Relaxed structures: Ca2Ru3CoGe4

One point defect at a time was put into Ca2Ru3CoGe4: Ge vacancy (next to 1 Ge and 4 Ru); Co-on-Ru antisite (site 2 of 3). The perfect cell has 30 atoms. Its lattice was held, and the atoms relaxed.

Ca2Ru3CoGe4 (P-4m2), relaxed in PBEsol:
{"group": "P-4m2", "cell": {"a": 4.127, "c": 10.122}, "sites": [["Ca", "2g", 0, 0.5, 0.2484], ["Co", "1a", 0, 0, 0], ["Ge", "2g", 0, 0.5, 0.6241], ["Ge", "2g", 0, 0.5, 0.8832], ["Ru", "1b", 0.5, 0.5, 0], ["Ru", "1c", 0.5, 0.5, 0.5], ["Ru", "1d", 0, 0, 0.5]]}

A neutral Ge vacancy (next to 1 Ge and 4 Ru) in Ca2Ru3CoGe4 (P-4m2), 30-atom cell, relaxed in r2SCAN:
29
Lattice="-4.1641 4.1641 0 -4.1641 -8.3282 0 0 0 10.1319" pbc="T T T"
Ge -6.246 -4.164 1.138
Ge -6.237 0.007 1.17
Ge -2.091 -0.007 1.17
Ca -4.164 -6.246 2.439
Ca -4.194 -2.115 2.577
Ca -4.134 2.115 2.577
Ge -6.246 -4.164 3.784
Ge -6.233 0.014 3.832
Ge -2.095 -0.014 3.832
Ru -4.146 -8.026 5.143
Ru -5.946 -6.231 5.139
Ru -4.182 -4.466 5.143
Ru -6.546 -2.097 5.139
Ru -2.082 -2.082 5.077
Ru -4.164 0 5.082
Ge -4.253 -2.174 6.189
Ge -4.075 2.174 6.189
Ca -6.246 -4.164 7.646
Ca -6.241 0.006 7.606
Ca -2.088 -0.006 7.606
Ge -4.16 -2.08 8.941
Ge -4.169 2.08 8.941
Ge -4.164 -6.246 8.955
Co -4.157 -4.168 10.126
Ru -6.249 -2.073 10.121
Ru -2.082 -2.082 10.122
Co -4.164 0 10.118
Co -0.007 0.004 10.126
Ru -2.079 2.073 10.121

A neutral Ge vacancy (next to 1 Ge and 4 Ru) in Ca2Ru3CoGe4 (P-4m2), 30-atom cell, relaxed in PBEsol:
29
Lattice="-4.1265 4.1265 0 -4.1267 -8.2532 0 0 0 10.1216" pbc="T T T"
Ge -6.19 -4.127 1.153
Ge -6.181 0.006 1.182
Ge -2.072 -0.006 1.182
Ca -4.127 -6.19 2.445
Ca -4.157 -2.096 2.575
Ca -4.096 2.096 2.575
Ge -6.19 -4.127 3.78
Ge -6.178 0.013 3.808
Ge -2.075 -0.013 3.808
Ru -4.115 -7.961 5.147
Ru -5.9 -6.181 5.142
Ru -4.139 -4.419 5.147
Ru -6.48 -2.073 5.142
Ru -2.063 -2.063 5.075
Ru -4.127 0 5.079
Ge -4.215 -2.153 6.209
Ge -4.038 2.153 6.209
Ca -6.19 -4.127 7.634
Ca -6.182 0.009 7.598
Ca -2.071 -0.009 7.598
Ge -4.127 -6.19 8.899
Ge -4.126 -2.063 8.916
Ge -4.127 2.063 8.916
Co -4.132 -8.245 10.112
Ru -6.18 -6.197 10.106
Co -4.121 -4.135 10.112
Ru -6.2 -2.056 10.106
Ru -2.063 -2.063 10.109
Co -4.127 0 10.105

A neutral Co-on-Ru antisite (site 2 of 3) in Ca2Ru3CoGe4 (P-4m2), 30-atom cell, relaxed in r2SCAN:
{"group": "C222", "cell": {"a": 5.889, "b": 17.667, "c": 10.132}, "sites": [["Ca", "4k", 0.25, 0.25, 0.2493], ["Ca", "8l", 0.2493, 0.0835, 0.7508], ["Co", "2a", 0, 0, 0], ["Co", "2c", 0, 0.5, 0.5], ["Co", "4g", 0, 0.3335, 0], ["Ge", "4k", 0.25, 0.25, 0.6192], ["Ge", "4k", 0.25, 0.25, 0.8845], ["Ge", "8l", 0.244, 0.4189, 0.3818], ["Ge", "8l", 0.2499, 0.4168, 0.1158], ["Ru", "2b", 0, 0.5, 0], ["Ru", "2d", 0, 0, 0.5], ["Ru", "4g", 0, 0.1665, 0], ["Ru", "4h", 0, 0.1654, 0.5], ["Ru", "4h", 0, 0.3346, 0.5]]}

A neutral Co-on-Ru antisite (site 2 of 3) in Ca2Ru3CoGe4 (P-4m2), 30-atom cell, relaxed in PBEsol:
{"group": "C222", "cell": {"a": 5.836, "b": 17.508, "c": 10.122}, "sites": [["Ca", "4k", 0.25, 0.25, 0.2494], ["Ca", "8l", 0.249, 0.0835, 0.7508], ["Co", "2a", 0, 0, 0], ["Co", "2c", 0, 0.5, 0.5], ["Co", "4g", 0, 0.3336, 0], ["Ge", "4k", 0.25, 0.25, 0.6221], ["Ge", "4k", 0.25, 0.25, 0.8832], ["Ge", "8l", 0.2434, 0.419, 0.3794], ["Ge", "8l", 0.2498, 0.4168, 0.1175], ["Ru", "2b", 0, 0.5, 0], ["Ru", "2d", 0, 0, 0.5], ["Ru", "4g", 0, 0.1664, 0], ["Ru", "4h", 0, 0.1653, 0.5], ["Ru", "4h", 0, 0.3343, 0.5]]}
